Relaxed structures from a DFT study of these cases:
- an O vacancy with added 2 F near the interface of monoclinic HfO2(001) on amorphous SiO2
- an O vacancy near the interface of monoclinic HfO2(001) on amorphous SiO2

They can include metastable forms and reference structures, such as a clean host or a free molecule. Learned potentials proposed many of the starting structures, and made any amorphous part.

A periodic cell (FHf50O178Si39, net moment 1 μB), relaxed in r2SCAN:
268
Lattice="11.4649 0 0 0.1224 11.5557 0 0 0 26.6217" pbc="T T T"
O 10.459 1.788 0.12
O 0.464 4.045 0.077
O 2.844 8.602 0.109
O 7.895 8.798 0.121
O 3.402 11.285 0.086
O 1.104 6.713 0.192
O 6.133 4.126 0.307
O 2.742 2.261 0.513
O 9.62 5.292 0.543
O 0.557 9.293 0.515
O 7.419 0.207 0.652
Hf 5.641 11.37 0.709
O 5.408 6.973 0.797
Hf 3.495 6.753 1.002
Hf 9.962 8.998 0.983
Hf 0.748 2.212 1.232
Hf 7.736 4.47 1.246
Hf 9.089 0.762 1.416
Hf 4.705 3.165 1.392
Hf 0.104 5.566 1.592
Hf 2.376 10.076 1.554
Hf 6.793 7.953 1.689
O 1.158 0.289 1.777
O 8.284 2.666 1.812
O 3.585 4.858 1.764
O 5.828 9.691 1.899
O 10.606 7.34 2.009
O 5.457 1.428 2.381
O 10.105 10.669 2.406
O 7.727 6.142 2.475
O 0.894 3.755 2.555
O 3.27 8.346 2.585
O 8.586 8.652 2.73
O 10.791 1.731 2.752
O 6.272 4.004 2.828
O 1.681 6.265 2.803
O 3.845 10.956 2.766
O 3.526 2.832 3.244
O 10.313 5.104 3.245
O 8.129 0.548 3.307
O 1.226 9.72 3.282
O 5.877 7.566 3.523
Hf 7.123 2.281 3.697
Hf 2.603 4.596 3.703
Hf 9.474 6.959 3.719
Hf 0.316 11.543 3.662
Hf 4.82 9.335 3.755
Hf 3.958 1.033 4.036
Hf 1.756 7.918 4.139
Hf 8.649 10.284 4.106
Hf 10.842 3.338 4.165
Hf 6.301 5.668 4.184
O 1.919 0.773 4.41
O 8.836 3.034 4.508
O 4.302 5.38 4.478
O 6.636 10.029 4.457
O 11.211 7.543 4.568
O 5.851 1.3 5.047
O 1.295 3.62 5.111
O 8.207 5.916 5.127
O 10.533 10.536 5.054
O 3.633 8.232 5.169
O 11.133 1.456 5.344
O 4.352 10.713 5.348
O 6.582 3.768 5.391
O 2.043 6.065 5.417
O 8.932 8.374 5.376
O 3.58 2.026 5.915
O 1.348 8.958 5.929
O 8.267 11.275 5.945
O 10.484 4.367 5.973
O 5.942 6.563 6.071
Hf 1.576 1.726 6.291
Hf 10.834 8.611 6.345
Hf 6.263 10.951 6.301
Hf 8.463 4.047 6.354
Hf 3.911 6.344 6.384
Hf 9.891 0.406 6.717
Hf 5.301 2.736 6.723
Hf 3.094 9.64 6.749
Hf 0.76 5.05 6.794
Hf 7.686 7.333 6.794
O 2.12 11.431 7.04
O 8.952 2.224 7.128
O 4.342 4.516 7.139
O 6.69 9.104 7.09
O 11.305 6.846 7.237
O 6.201 1.037 7.665
O 1.641 3.342 7.721
O 10.871 10.265 7.652
O 8.567 5.64 7.782
O 3.994 7.944 7.773
O 4.768 10.513 7.931
O 0.089 1.284 7.953
O 7.002 3.619 7.998
O 2.433 5.909 8.05
O 9.34 8.186 8.03
O 8.83 0.084 8.535
O 4.269 2.424 8.549
O 1.999 9.291 8.516
O 11.146 4.704 8.635
O 6.664 7.031 8.695
Hf 7.905 1.87 8.908
Hf 5.658 8.801 8.942
Hf 1.082 11.108 8.881
Hf 3.309 4.2 8.986
Hf 10.226 6.512 9.069
Hf 4.699 0.589 9.289
Hf 0.156 2.888 9.38
Hf 7.087 5.199 9.442
Hf 9.381 9.824 9.357
Hf 2.49 7.547 9.46
O 2.7 0.251 9.665
O 7.386 9.549 9.704
O 9.629 2.451 9.867
O 5.079 4.889 9.858
O 0.521 7.099 9.926
O 11.263 10.117 10.213
O 6.589 0.833 10.257
O 2.017 3.168 10.316
O 8.954 5.4 10.426
O 4.425 7.726 10.393
O 0.452 0.986 10.543
O 7.327 3.292 10.538
O 5.13 10.226 10.507
O 2.815 5.594 10.655
O 9.682 7.93 10.717
O 4.316 1.615 11.075
O 2.112 8.834 11.116
O 8.974 10.941 11.144
O 11.249 3.865 11.276
Hf 2.309 1.209 11.529
O 6.699 6.098 11.513
Hf 9.212 3.627 11.6
Hf 4.695 5.912 11.64
Hf 7.059 10.455 11.592
Hf 0.117 8.255 11.711
Hf 6.128 2.189 11.796
Hf 10.756 11.527 11.837
Hf 3.859 9.46 11.904
Hf 1.543 4.587 12.064
Hf 8.411 7.016 12.32
O 7.505 8.735 12.331
O 3.038 11.143 12.347
O 5.003 3.848 12.495
O 1.456 6.882 12.593
O 11.021 9.835 12.727
O 9.647 1.655 12.786
O 7.218 0.662 12.874
O 2.538 2.884 12.86
O 7.609 3.067 13.047
O 4.013 7.701 12.999
O 0.722 0.68 13.126
O 9.341 4.937 13.104
O 10.467 7.077 13.149
O 5.47 10.498 13.074
O 3.277 5.388 13.294
O 4.787 1.582 13.611
Si 8.259 1.7 13.637
Si 4 3.085 13.552
Si 2.719 6.887 13.603
O 0.454 4.792 13.687
Si 10.566 5.607 13.95
Si 5.057 0.029 14.238
O 8.072 6.939 14.324
O 1.64 9.857 14.262
Si 0.885 11.331 14.456
O 3.895 3.502 15.065
O 2.317 7.426 15.079
O 3.964 11.009 15.091
O 10.844 11.094 15.051
O 8.229 1.681 15.259
O 6.173 0.234 15.375
Si 1.63 8.826 15.529
O 9.006 9.2 15.46
O 10.363 5.491 15.554
O 1.586 0.462 15.693
Si 8.196 7.798 15.671
O 6.63 8.161 15.948
O 11.539 8.677 15.913
Si 10.388 9.831 15.972
Si 6.918 1.378 16.215
Si 2.935 11.14 16.31
O 6.012 2.72 16.43
Si 4.621 3.569 16.492
O 2.443 9.627 16.696
O 4.803 5.142 16.788
O 8.906 7.018 16.946
Si 10.154 5.977 17.082
O 3.545 2.978 17.529
O 10.253 10.354 17.478
O 3.457 0.334 17.573
O 11.521 6.683 17.604
O 4.589 7.674 17.578
O 7.267 0.761 17.664
Si 4.176 6.14 17.9
O 6.38 9.849 17.867
O 2.572 6.004 18.029
O 9.924 4.787 18.209
Si 3.099 1.698 18.387
Si 5.429 8.7 18.505
O 1.522 1.713 18.697
Si 1.175 6.407 18.736
Si 7.085 11.084 18.688
Si 10.097 10.586 19.055
O 4.872 5.695 19.293
F 4.313 9.404 19.377
O 8.504 10.688 19.367
O 10.764 0.377 19.453
O 6.397 7.837 19.478
Si 10.657 4.423 19.649
O 1.392 7.731 19.623
O 4.004 1.742 19.707
O 0.608 5.217 19.678
Si 0.386 1.501 19.84
O 6.003 11.426 19.836
O 10.995 2.867 19.913
O 10.768 9.36 19.878
Si 6.006 6.436 20.168
O 7.296 5.495 20.343
O 1.782 10.179 20.443
Si 0.75 8.926 20.479
Si 4.836 0.767 20.682
O 9.731 4.871 20.907
O 1.185 1.056 21.207
O 3.799 11.544 21.543
O 5.848 1.66 21.557
Si 8.268 5.021 21.551
O 5.343 6.75 21.61
Si 2.184 11.271 21.581
O 5.154 4.118 22.036
O 0.568 8.483 22.034
O 7.705 3.592 22.14
Si 6.227 2.96 22.405
Si 4.959 5.601 22.664
O 8.232 6.171 22.718
O 1.694 10.63 23.017
O 3.469 5.739 23.191
Si 0.741 9.335 23.398
O 6.056 2.447 23.943
O 5.962 5.723 23.929
O 10.755 9.786 23.935
Si 7.329 6.551 24.029
O 10.068 0.657 24.336
O 7.017 8.109 24.289
O 11.129 2.953 24.438
O 1.665 4.556 24.416
O 8.244 10.333 24.492
O 3.517 1.387 24.597
Si 3.156 5.091 24.644
O 1.326 8.41 24.593
O 10.678 5.485 24.766
Si 9.767 10.711 24.797
Si 4.795 2.379 24.931
O 4.115 3.832 25.014
Si 0.259 4.309 25.088
Si 11.035 1.566 25.213
O 8.11 5.994 25.342
Si 7.221 9.366 25.309
O 1.086 1.044 25.649
O 5.904 10.175 25.734
O 3.379 6.158 25.773
Si 9.656 6.202 25.789
Si 2.717 1.058 25.974
O 10.101 7.718 25.998
Si 1.345 8.196 26.191
O 5.199 1.778 26.399
O 9.932 10.724 26.417

A periodic cell (FHf50O178Si39, charge -1), relaxed in r2SCAN:
268
Lattice="11.4649 0 0 0.1224 11.5557 0 0 0 26.6217" pbc="T T T"
O 10.488 1.817 0.105
O 0.512 4.071 0.06
O 2.879 8.639 0.093
O 7.928 8.833 0.121
O 3.446 11.315 0.095
O 1.166 6.732 0.2
O 6.146 4.157 0.309
O 2.775 2.287 0.521
O 9.631 5.293 0.535
O 0.586 9.302 0.508
O 7.45 0.244 0.631
Hf 5.674 11.399 0.689
O 5.452 7.004 0.774
Hf 3.538 6.775 0.954
Hf 9.992 9.009 0.972
Hf 0.775 2.228 1.222
Hf 7.754 4.488 1.245
Hf 9.122 0.778 1.404
Hf 4.72 3.186 1.387
Hf 0.13 5.582 1.58
Hf 2.402 10.091 1.551
Hf 6.822 7.984 1.686
O 1.186 0.306 1.779
O 8.306 2.682 1.809
O 3.604 4.891 1.754
O 5.851 9.724 1.896
O 10.631 7.351 2.007
O 5.472 1.443 2.37
O 10.13 10.685 2.403
O 0.915 3.769 2.546
O 7.748 6.161 2.471
O 3.289 8.353 2.574
O 10.814 1.745 2.746
O 8.615 8.665 2.732
O 6.295 4.018 2.83
O 1.677 6.272 2.822
O 3.855 10.964 2.782
O 3.547 2.852 3.24
O 10.332 5.114 3.238
O 8.146 0.556 3.294
O 1.246 9.732 3.279
O 5.893 7.58 3.51
Hf 0.215 0.001 3.66
Hf 7.147 2.293 3.692
Hf 2.621 4.617 3.702
Hf 9.498 6.968 3.718
Hf 4.838 9.349 3.754
Hf 3.978 1.051 4.034
Hf 1.776 7.929 4.136
Hf 8.673 10.299 4.104
Hf 10.865 3.352 4.16
Hf 6.323 5.685 4.181
O 1.94 0.785 4.412
O 8.859 3.039 4.507
O 4.324 5.391 4.478
O 6.659 10.031 4.461
O 11.232 7.552 4.572
O 5.872 1.311 5.04
O 1.316 3.632 5.104
O 8.228 5.924 5.123
O 10.555 10.547 5.054
O 3.653 8.244 5.166
O 11.154 1.465 5.347
O 6.606 3.778 5.393
O 2.068 6.075 5.422
O 8.956 8.383 5.385
O 4.378 10.721 5.356
O 3.602 2.037 5.914
O 1.369 8.966 5.93
O 8.287 11.29 5.939
O 10.505 4.377 5.969
O 5.964 6.583 6.065
Hf 1.597 1.73 6.295
Hf 6.286 10.953 6.306
Hf 8.485 4.05 6.357
Hf 3.933 6.352 6.388
Hf 10.857 8.612 6.357
Hf 9.913 0.407 6.724
Hf 5.326 2.743 6.725
Hf 0.782 5.057 6.798
Hf 7.71 7.339 6.801
Hf 3.114 9.645 6.756
O 2.145 11.438 7.047
O 8.974 2.226 7.131
O 4.372 4.526 7.141
O 6.723 9.117 7.107
O 11.329 6.853 7.248
O 6.22 1.04 7.662
O 1.663 3.344 7.714
O 10.893 10.267 7.657
O 8.587 5.646 7.775
O 4.015 7.949 7.774
O 4.79 10.512 7.942
O 0.11 1.281 7.961
O 7.026 3.621 8.001
O 9.361 8.186 8.048
O 2.456 5.911 8.052
O 8.84 0.073 8.536
O 4.293 2.427 8.55
O 2.018 9.293 8.522
O 11.17 4.703 8.631
O 6.681 7.03 8.695
Hf 7.923 1.867 8.915
Hf 1.099 11.108 8.895
Hf 3.338 4.207 8.991
Hf 5.679 8.802 8.958
Hf 10.245 6.511 9.092
Hf 4.716 0.592 9.296
Hf 0.178 2.89 9.384
Hf 9.397 9.821 9.383
Hf 7.116 5.2 9.45
Hf 2.508 7.548 9.477
O 2.717 0.249 9.674
O 7.405 9.53 9.74
O 9.651 2.436 9.862
O 5.108 4.889 9.867
O 0.545 7.084 9.947
O 11.28 10.123 10.224
O 6.605 0.832 10.259
O 2.044 3.171 10.305
O 8.985 5.364 10.397
O 4.448 7.731 10.397
O 7.344 3.284 10.539
O 5.148 10.227 10.527
O 0.475 0.987 10.568
O 2.849 5.603 10.653
O 9.708 7.911 10.747
O 4.328 1.609 11.077
O 2.129 8.825 11.129
O 8.989 10.936 11.161
O 11.273 3.857 11.263
Hf 2.327 1.202 11.547
O 6.736 6.099 11.536
Hf 9.233 3.617 11.597
Hf 7.076 10.448 11.626
Hf 4.728 5.912 11.655
Hf 6.143 2.186 11.807
Hf 0.129 8.228 11.752
Hf 3.874 9.457 11.92
Hf 10.78 11.514 11.864
Hf 1.569 4.591 12.054
Hf 8.426 7.015 12.433
O 7.527 8.745 12.393
O 3.029 11.131 12.359
O 5.02 3.85 12.496
O 1.491 6.875 12.615
O 11.02 9.813 12.744
O 9.66 1.651 12.787
O 2.551 2.883 12.847
O 7.233 0.663 12.879
O 7.624 3.065 13.048
O 4.048 7.69 13
O 9.375 4.92 13.09
O 5.468 10.511 13.103
O 0.699 0.634 13.189
O 10.504 7.045 13.191
O 3.31 5.384 13.295
O 4.793 1.596 13.601
Si 8.275 1.702 13.648
Si 4.004 3.101 13.559
Si 2.753 6.884 13.63
O 0.49 4.761 13.662
Si 10.598 5.553 13.979
Si 5.053 0.057 14.261
O 1.628 9.829 14.326
O 8.11 6.894 14.392
Si 0.858 11.289 14.531
O 3.858 3.489 15.071
O 2.382 7.439 15.097
O 3.957 11.06 15.117
O 10.837 11.015 15.164
O 8.253 1.68 15.266
O 6.178 0.281 15.381
O 9.04 9.085 15.477
O 10.396 5.327 15.554
Si 1.667 8.806 15.614
O 1.565 0.458 15.74
Si 8.335 7.641 15.803
O 0.125 8.623 16.026
Si 10.388 9.727 16.071
Si 6.914 1.446 16.214
O 6.057 2.823 16.323
Si 2.94 11.177 16.358
Si 4.666 3.671 16.454
O 6.891 7.853 16.466
O 4.864 5.253 16.64
O 2.49 9.653 16.741
O 9.201 6.937 16.991
Si 10.397 5.827 17.121
O 3.453 0.426 17.593
O 3.674 3.072 17.565
O 0.352 6.35 17.56
O 4.656 7.793 17.608
O 10.142 10.164 17.59
O 7.165 0.887 17.701
Si 4.245 6.222 17.822
Si 6.165 8.364 17.797
O 6.421 9.954 17.84
O 2.672 6.076 17.858
O 9.983 4.684 18.251
Si 3.128 1.814 18.394
O 1.548 1.879 18.674
Si 7.022 11.176 18.709
Si 1.428 6.398 18.94
O 5.07 5.678 19.114
Si 10.037 10.696 19.104
O 10.805 0.48 19.182
O 6.683 7.765 19.228
O 0.821 7.906 19.323
O 8.453 10.902 19.416
Si 10.733 4.416 19.696
O 0.678 5.154 19.741
Si 0.398 1.54 19.774
O 3.969 1.816 19.757
O 5.88 11.42 19.823
O 10.987 2.851 20.03
Si 6.146 6.452 20.015
F 2.568 6.55 20.172
O 10.643 9.685 20.201
O 7.384 5.476 20.326
O 1.827 10.085 20.428
Si 0.623 8.967 20.465
Si 4.794 0.81 20.699
O 9.805 4.887 20.959
O 1.155 0.975 21.12
O 5.432 6.802 21.441
O 3.65 0 21.548
Si 8.334 5.032 21.549
Si 2.168 11.221 21.534
O 5.847 1.68 21.558
O 5.188 4.167 21.969
O 0.562 8.443 22.021
O 7.735 3.613 22.15
Si 6.242 3.004 22.371
Si 4.996 5.686 22.517
O 8.292 6.198 22.71
O 1.675 10.615 22.989
O 3.524 5.809 23.113
Si 0.741 9.307 23.367
O 5.974 5.813 23.818
O 6.064 2.503 23.919
O 10.769 9.769 23.949
Si 7.362 6.583 23.988
O 10.131 0.67 24.328
O 7.08 8.146 24.279
O 11.227 2.966 24.421
O 1.701 4.668 24.39
O 8.273 10.388 24.503
O 3.536 1.427 24.594
Si 3.215 5.169 24.566
O 1.342 8.406 24.582
O 10.687 5.481 24.763
Si 9.809 10.731 24.792
Si 4.81 2.433 24.909
O 4.126 3.883 24.979
Si 0.316 4.344 25.066
Si 11.087 1.588 25.202
O 8.111 6.006 25.323
Si 7.261 9.398 25.3
O 1.125 1.057 25.674
O 3.447 6.224 25.716
O 5.934 10.194 25.727
Si 9.658 6.199 25.775
Si 2.759 1.086 25.977
O 10.117 7.708 26.009
Si 1.382 8.214 26.177
O 5.217 1.82 26.38
O 9.969 10.746 26.417

A periodic cell (FHf50O178Si39, charge -1), relaxed in r2SCAN:
268
Lattice="11.4649 0 0 0.1224 11.5557 0 0 0 26.6217" pbc="T T T"
O 0.532 4.085 0.049
O 10.487 1.844 0.101
O 2.877 8.647 0.084
O 7.934 8.847 0.121
O 3.439 11.319 0.086
O 1.171 6.744 0.2
O 6.135 4.163 0.295
O 2.773 2.29 0.511
O 9.65 5.293 0.544
O 0.585 9.312 0.5
O 7.442 0.257 0.628
Hf 5.669 11.405 0.677
O 5.45 7.015 0.762
Hf 3.534 6.784 0.94
Hf 9.996 9.022 0.968
Hf 0.774 2.237 1.213
Hf 7.747 4.498 1.225
Hf 9.121 0.787 1.391
Hf 4.712 3.193 1.374
Hf 2.396 10.096 1.539
Hf 0.135 5.592 1.574
O 3.598 4.9 1.747
Hf 6.819 7.993 1.675
O 1.18 0.314 1.771
O 8.299 2.693 1.795
O 5.846 9.731 1.888
O 10.634 7.362 2.005
O 5.466 1.454 2.362
O 10.127 10.695 2.403
O 0.911 3.777 2.539
O 7.746 6.169 2.454
O 3.284 8.361 2.566
O 10.81 1.753 2.737
O 8.612 8.674 2.726
O 6.29 4.03 2.814
O 1.675 6.28 2.823
O 3.849 10.972 2.774
O 3.54 2.858 3.231
O 10.336 5.126 3.237
O 8.14 0.566 3.284
O 1.241 9.739 3.273
O 5.888 7.587 3.499
Hf 0.208 0.007 3.65
Hf 7.138 2.301 3.675
Hf 2.617 4.623 3.694
Hf 9.495 6.976 3.707
Hf 4.83 9.356 3.743
Hf 3.972 1.057 4.023
Hf 10.859 3.359 4.149
Hf 1.77 7.938 4.128
Hf 8.666 10.308 4.094
Hf 6.316 5.693 4.165
O 1.933 0.792 4.405
O 8.852 3.049 4.492
O 4.318 5.397 4.471
O 6.651 10.038 4.451
O 11.226 7.561 4.568
O 5.864 1.318 5.03
O 10.547 10.553 5.048
O 1.31 3.638 5.099
O 8.218 5.931 5.106
O 3.646 8.251 5.158
O 11.147 1.471 5.338
O 4.369 10.727 5.348
O 6.595 3.784 5.378
O 2.062 6.081 5.419
O 8.949 8.39 5.378
O 3.593 2.042 5.906
O 1.362 8.971 5.927
O 8.278 11.297 5.928
O 10.498 4.38 5.962
O 5.956 6.59 6.053
Hf 1.589 1.734 6.285
Hf 8.477 4.056 6.338
Hf 10.85 8.617 6.349
Hf 6.277 10.96 6.294
Hf 3.926 6.358 6.379
Hf 9.905 0.413 6.709
Hf 5.316 2.75 6.711
Hf 3.106 9.652 6.747
Hf 0.775 5.06 6.788
Hf 7.7 7.347 6.784
O 2.134 11.443 7.04
O 8.959 2.229 7.116
O 4.361 4.532 7.135
O 6.711 9.125 7.097
O 11.319 6.855 7.238
O 10.882 10.274 7.649
O 6.208 1.047 7.653
O 1.656 3.347 7.711
O 8.573 5.656 7.748
O 4.004 7.955 7.766
O 4.778 10.52 7.934
O 0.098 1.287 7.952
O 7.014 3.627 7.983
O 2.445 5.916 8.05
O 9.352 8.191 8.045
O 8.823 0.075 8.521
O 4.284 2.434 8.543
O 2.01 9.299 8.52
O 11.163 4.705 8.621
O 6.668 7.037 8.681
Hf 7.904 1.868 8.894
Hf 5.666 8.808 8.946
Hf 1.085 11.112 8.886
Hf 3.323 4.21 8.984
Hf 10.232 6.508 9.077
Hf 4.698 0.597 9.287
Hf 0.169 2.891 9.373
Hf 7.101 5.205 9.422
Hf 9.383 9.832 9.367
Hf 2.492 7.553 9.469
O 2.701 0.263 9.665
O 7.393 9.536 9.726
O 9.638 2.432 9.84
O 5.093 4.895 9.857
O 0.528 7.091 9.941
O 11.263 10.124 10.213
O 6.588 0.832 10.252
O 2.03 3.174 10.309
O 8.967 5.344 10.342
O 4.433 7.733 10.39
O 7.323 3.281 10.52
O 5.13 10.229 10.514
O 0.459 0.99 10.559
O 2.831 5.601 10.652
O 9.69 7.896 10.756
O 4.314 1.613 11.074
O 2.115 8.82 11.131
O 8.974 10.949 11.147
O 11.254 3.856 11.255
Hf 2.312 1.21 11.544
O 6.724 6.113 11.518
Hf 9.205 3.604 11.559
Hf 4.717 5.914 11.639
Hf 7.058 10.465 11.606
Hf 6.127 2.188 11.799
Hf 0.115 8.223 11.75
Hf 3.863 9.458 11.914
Hf 10.763 11.517 11.854
Hf 1.55 4.589 12.052
O 3.019 11.133 12.341
Hf 8.405 7.038 12.408
O 7.5 8.763 12.376
O 5.012 3.858 12.484
O 1.472 6.861 12.609
O 10.998 9.812 12.728
O 9.644 1.655 12.787
O 7.217 0.67 12.883
O 2.544 2.89 12.861
O 7.614 3.072 13.034
O 9.313 4.968 12.996
O 4.03 7.688 12.997
O 5.466 10.527 13.085
O 0.697 0.638 13.169
O 10.487 7.052 13.217
O 3.292 5.376 13.292
O 4.786 1.608 13.604
Si 8.258 1.711 13.65
Si 4.003 3.118 13.56
Si 2.738 6.875 13.619
O 0.442 4.76 13.658
Si 10.53 5.528 13.928
Si 5.056 0.065 14.253
O 1.619 9.815 14.287
O 8.096 6.954 14.378
Si 0.858 11.284 14.506
O 3.914 3.529 15.073
O 2.362 7.418 15.092
O 3.953 11.028 15.074
O 10.835 11.012 15.124
O 8.221 1.7 15.269
O 6.152 0.292 15.403
O 10.178 5.146 15.462
Si 1.651 8.802 15.577
O 9.021 9.125 15.575
O 1.575 0.434 15.718
Si 8.318 7.667 15.801
O 0.113 8.621 16.002
Si 10.406 9.764 16.098
Si 6.915 1.429 16.255
Si 2.952 11.145 16.326
O 6.039 2.8 16.428
Si 4.639 3.645 16.506
O 6.878 7.816 16.491
O 2.496 9.623 16.701
O 4.777 5.23 16.766
O 9.2 6.896 16.946
Si 10.281 5.692 16.988
O 0.342 6.151 17.194
O 3.501 0.375 17.549
O 3.588 3.026 17.547
O 10.283 10.28 17.592
O 7.241 0.835 17.715
O 4.662 7.785 17.667
Si 6.18 8.356 17.828
Si 4.247 6.235 17.945
O 6.455 9.937 17.857
O 9.988 4.667 18.247
O 2.68 6.141 18.172
Si 3.143 1.728 18.387
Si 1.151 6.442 18.577
O 1.572 1.736 18.689
Si 7.124 11.122 18.743
O 0.762 7.926 19.011
O 5.055 5.703 19.24
O 6.716 7.753 19.249
Si 10.173 10.614 19.18
O 10.754 0.514 19.369
O 8.544 10.768 19.423
O 4.05 1.756 19.704
Si 10.759 4.448 19.7
O 0.631 5.354 19.67
Si 0.444 1.516 19.847
O 5.989 11.388 19.866
O 11.166 2.933 20.03
Si 6.192 6.471 20.081
O 10.873 9.566 20.132
O 7.424 5.478 20.349
Si 0.967 8.774 20.438
O 1.874 10.184 20.354
Si 4.858 0.778 20.698
F 2.347 7.83 20.724
O 9.833 4.878 20.967
O 1.229 1.028 21.199
O 5.886 1.698 21.539
O 5.51 6.831 21.515
Si 2.215 11.219 21.531
O 3.709 0.007 21.564
Si 8.365 5.023 21.579
O 5.24 4.19 21.975
O 0.471 8.462 22.024
O 7.773 3.602 22.169
Si 6.272 3.004 22.375
Si 5.04 5.693 22.56
O 8.313 6.178 22.746
O 1.72 10.585 22.973
O 3.549 5.805 23.102
Si 0.738 9.305 23.337
O 6.066 2.5 23.918
O 5.993 5.801 23.874
Si 7.379 6.58 24.02
O 10.804 9.813 23.991
O 10.101 0.705 24.336
O 7.099 8.144 24.285
O 11.233 2.983 24.411
O 1.697 4.691 24.363
O 8.28 10.396 24.503
O 3.532 1.425 24.585
Si 3.214 5.173 24.554
O 1.336 8.402 24.571
O 10.686 5.49 24.763
Si 9.813 10.755 24.799
Si 4.805 2.431 24.899
O 4.115 3.88 24.964
Si 0.323 4.359 25.058
Si 11.081 1.608 25.196
Si 7.269 9.406 25.298
O 8.116 6.007 25.362
O 1.117 1.068 25.669
O 3.45 6.223 25.706
O 5.938 10.197 25.72
Si 9.672 6.205 25.789
Si 2.751 1.088 25.966
O 10.121 7.716 26.013
Si 1.379 8.225 26.159
O 5.213 1.824 26.372
O 9.959 10.775 26.43
